Relaxed structures: P63/mmc Ti3Al(0001) on F-43m GaAs(110)

4 cells of Ti3Al(0001) on 5 of GaAs(110), with [11-20] along [001]; the film is strained by +0.4% and −1.6% in the plane and +0.4% along its normal. The learned potential PET-MAD placed the film on the substrate, for up to three pairs of terminations. DFT then relaxed up to 6 Å on each side of the interface, with the rest of the substrate held and the rest of the film rigid, and the same atoms of each slab alone.

The interface (20 Al, 60 As, 60 Ga and 60 Ti atoms), relaxed in r2SCAN+rVV10:
200
Lattice="0 5.6497 0 -19.9747 0 0 0 0 48" pbc="T T F"
As -15.988 1.229 7.142
As -11.993 1.229 7.142
As -7.998 1.229 7.142
As -4.003 1.229 7.142
As -0.008 1.229 7.142
Ga -17.985 2.421 7.811
Ga -13.99 2.421 7.811
Ga -9.995 2.421 7.811
Ga -6 2.421 7.811
Ga -2.005 2.421 7.811
Ga -15.981 0.015 9.295
Ga -11.986 0.015 9.295
Ga -7.991 0.015 9.295
Ga -3.996 0.015 9.295
Ga -0.001 0.015 9.295
As -17.98 4.246 9.395
As -13.985 4.246 9.395
As -9.99 4.246 9.395
As -5.995 4.246 9.395
As -2 4.246 9.395
As -15.981 1.387 11.361
As -11.986 1.387 11.361
As -7.991 1.387 11.361
As -3.996 1.387 11.361
As -0.001 1.387 11.361
Ga -17.977 2.811 11.393
Ga -13.982 2.811 11.393
Ga -9.987 2.811 11.393
Ga -5.992 2.811 11.393
Ga -1.998 2.811 11.393
Ga -15.98 0 13.374
Ga -11.985 0 13.374
Ga -7.99 0 13.374
Ga -3.995 0 13.374
Ga 0 0 13.374
As -17.977 4.237 13.374
As -13.982 4.237 13.374
As -9.987 4.237 13.374
As -5.992 4.237 13.374
As -1.997 4.237 13.374
As -15.98 1.412 15.372
As -11.985 1.412 15.372
As -7.99 1.412 15.372
As -3.995 1.412 15.372
As 0 1.412 15.372
Ga -17.977 2.825 15.372
Ga -13.982 2.825 15.372
Ga -9.987 2.825 15.372
Ga -5.992 2.825 15.372
Ga -1.997 2.825 15.372
Ga -15.98 0 17.369
Ga -11.985 0 17.369
Ga -7.99 0 17.369
Ga -3.995 0 17.369
Ga 0 0 17.369
As -17.977 4.237 17.369
As -13.982 4.237 17.369
As -9.987 4.237 17.369
As -5.992 4.237 17.369
As -1.997 4.237 17.369
As -15.98 1.412 19.367
As -11.985 1.412 19.367
As -7.99 1.412 19.367
As -3.995 1.412 19.367
As 0 1.412 19.367
Ga -17.977 2.825 19.367
Ga -13.982 2.825 19.367
Ga -9.987 2.825 19.367
Ga -5.992 2.825 19.367
Ga -1.997 2.825 19.367
Ga -15.98 0 21.364
Ga -11.985 0 21.364
Ga -7.99 0 21.364
Ga -3.995 0 21.364
Ga 0 0 21.364
As -17.977 4.237 21.364
As -13.982 4.237 21.364
As -9.987 4.237 21.364
As -5.992 4.237 21.364
As -1.997 4.237 21.364
As -15.98 1.412 23.362
As -11.985 1.412 23.362
As -7.99 1.412 23.362
As -3.995 1.412 23.362
As 0 1.412 23.362
Ga -17.977 2.825 23.362
Ga -13.982 2.825 23.362
Ga -9.987 2.825 23.362
Ga -5.992 2.825 23.362
Ga -1.997 2.825 23.362
As -17.976 4.334 25.333
Ga -11.996 5.612 25.317
Ga -7.989 5.58 25.307
Ga -3.985 5.611 25.322
Ga -0.029 0.047 25.381
Ga -15.954 0.057 25.388
As -13.986 4.238 25.386
As -9.983 4.2 25.356
As -5.997 4.194 25.36
As -1.997 4.23 25.393
As -11.979 1.371 27.29
As -3.997 1.353 27.31
As -15.958 1.61 27.316
As -0.02 1.596 27.307
Ga -6.042 2.644 27.255
Ga -9.937 2.66 27.255
As -7.994 1.168 27.383
Ga -17.981 3.003 27.359
Ga -13.89 2.941 27.483
Ga -2.086 2.927 27.491
Ga -11.571 0.232 29.379
Ga -4.463 0.245 29.411
Ga -19.832 0.515 29.422
Ga -16.122 0.521 29.426
As -17.977 4.381 29.417
Ga -7.96 5.372 29.411
As -9.949 3.611 29.482
As -6.06 3.614 29.468
As -2.017 4.404 29.532
As -13.946 4.482 29.488
Ti -13.103 0.542 31.538
Ti -5.458 1.982 31.528
Ti -10.485 2.096 31.527
Ti -8.056 3.519 31.466
Ti -15.535 4.794 31.545
Ti -3.003 0.522 31.593
Al -17.968 0.609 31.645
Ti -0.422 2.007 31.622
Al -2.976 3.332 31.62
Al -13.018 3.356 31.602
Ti -0.428 4.826 31.566
Ti -10.47 4.942 31.594
Ti -5.538 4.921 31.593
Al -8.007 0.723 31.696
Ti -15.522 1.923 31.658
Ti -17.997 3.311 31.699
Ti -12.151 1.973 33.819
Ti -2.148 2 33.845
Ti -7.13 2.055 33.837
Ti -14.609 3.392 33.838
Ti -4.592 3.43 33.819
Ti -12.179 4.793 33.834
Ti -19.591 0.589 33.868
Al -14.652 0.565 33.885
Ti -9.618 0.645 33.883
Al -4.656 0.612 33.87
Ti -17.152 1.981 33.914
Al -19.649 3.417 33.906
Al -9.655 3.446 33.85
Ti -17.142 4.849 33.864
Ti -2.149 4.794 33.853
Ti -7.179 4.879 33.866
Al -17.989 0.589 36.187
Ti -13.05 0.589 36.186
Al -8.002 0.589 36.187
Ti -3.062 0.589 36.186
Ti -15.491 1.988 36.188
Ti -10.487 2.029 36.187
Ti -5.503 1.988 36.188
Ti -0.5 2.029 36.187
Ti -18.043 3.414 36.186
Al -12.995 3.414 36.187
Ti -8.056 3.414 36.186
Al -3.008 3.414 36.187
Ti -10.497 4.813 36.188
Ti -0.509 4.813 36.188
Ti -15.481 4.854 36.187
Ti -5.493 4.854 36.187
Ti -19.595 0.59 38.529
Al -14.656 0.592 38.479
Ti -9.608 0.59 38.529
Al -4.668 0.592 38.479
Ti -17.15 1.99 38.534
Ti -12.155 2.017 38.533
Ti -7.163 1.99 38.534
Ti -2.167 2.017 38.533
Al -19.649 3.417 38.479
Ti -14.602 3.415 38.529
Al -9.662 3.417 38.479
Ti -4.614 3.415 38.529
Ti -17.148 4.842 38.533
Ti -12.157 4.815 38.534
Ti -7.161 4.842 38.533
Ti -2.169 4.815 38.534
Ti -13.112 0.589 40.769
Ti -3.125 0.589 40.769
Ti -15.453 1.925 40.767
Ti -5.465 1.925 40.767
Ti -10.46 2.075 40.767
Ti -0.473 2.075 40.767
Ti -18.106 3.414 40.769
Ti -8.119 3.414 40.769
Ti -10.459 4.75 40.767
Ti -0.471 4.75 40.767
Ti -15.454 4.9 40.767
Ti -5.467 4.9 40.767
Al -17.992 0.588 40.872
Al -8.005 0.588 40.872
Al -12.998 3.413 40.872
Al -3.011 3.413 40.872

The strained slab of P63/mmc Ti3Al(0001) alone (20 Al and 60 Ti atoms), relaxed in r2SCAN+rVV10:
80
Lattice="0 5.6497 0 -19.9747 0 0 0 0 22.4" pbc="T T F"
Al -17.983 0.613 6.524
Al -7.995 0.613 6.525
Al -12.989 3.437 6.526
Al -3.001 3.437 6.525
Ti -13.068 0.612 6.628
Ti -3.082 0.612 6.628
Ti -15.47 1.993 6.635
Ti -5.482 1.993 6.635
Ti -10.477 2.057 6.635
Ti -0.489 2.058 6.635
Ti -18.062 3.439 6.629
Ti -8.075 3.44 6.628
Ti -10.477 4.819 6.635
Ti -0.489 4.819 6.636
Ti -15.471 4.882 6.636
Ti -5.484 4.881 6.636
Ti -19.579 0.614 8.851
Al -14.651 0.614 8.899
Ti -9.592 0.614 8.851
Al -4.664 0.614 8.899
Ti -17.146 2.012 8.852
Ti -12.15 2.037 8.852
Ti -7.159 2.012 8.852
Ti -2.163 2.037 8.852
Al -19.645 3.439 8.899
Ti -14.585 3.438 8.851
Al -9.658 3.439 8.899
Ti -4.598 3.438 8.851
Ti -12.153 4.836 8.852
Ti -2.165 4.836 8.852
Ti -17.144 4.862 8.852
Ti -7.157 4.862 8.852
Al -17.987 0.609 11.2
Ti -13.048 0.61 11.198
Al -8 0.609 11.2
Ti -3.06 0.61 11.198
Ti -15.489 2.008 11.2
Ti -10.485 2.05 11.2
Ti -5.501 2.008 11.2
Ti -0.498 2.05 11.2
Ti -18.041 3.434 11.198
Al -12.994 3.434 11.2
Ti -8.054 3.434 11.198
Al -3.006 3.434 11.2
Ti -10.495 4.833 11.2
Ti -0.508 4.833 11.2
Ti -15.479 4.875 11.2
Ti -5.491 4.875 11.2
Ti -19.593 0.611 13.541
Al -14.654 0.613 13.491
Ti -9.606 0.611 13.541
Al -4.666 0.613 13.491
Ti -17.148 2.011 13.546
Ti -12.153 2.037 13.545
Ti -7.161 2.011 13.546
Ti -2.165 2.037 13.545
Al -19.647 3.437 13.491
Ti -14.6 3.436 13.541
Al -9.66 3.437 13.491
Ti -4.612 3.436 13.541
Ti -12.155 4.836 13.546
Ti -2.167 4.836 13.546
Ti -17.146 4.862 13.545
Ti -7.159 4.862 13.545
Ti -13.11 0.609 15.781
Ti -3.123 0.609 15.781
Ti -15.451 1.945 15.78
Ti -5.463 1.945 15.78
Ti -10.459 2.096 15.78
Ti -0.471 2.096 15.78
Ti -18.104 3.434 15.781
Ti -8.117 3.434 15.781
Ti -10.457 4.77 15.78
Ti -0.469 4.77 15.78
Ti -15.452 4.92 15.78
Ti -5.465 4.92 15.78
Al -17.99 0.609 15.885
Al -8.003 0.609 15.885
Al -12.996 3.433 15.885
Al -3.009 3.433 15.885
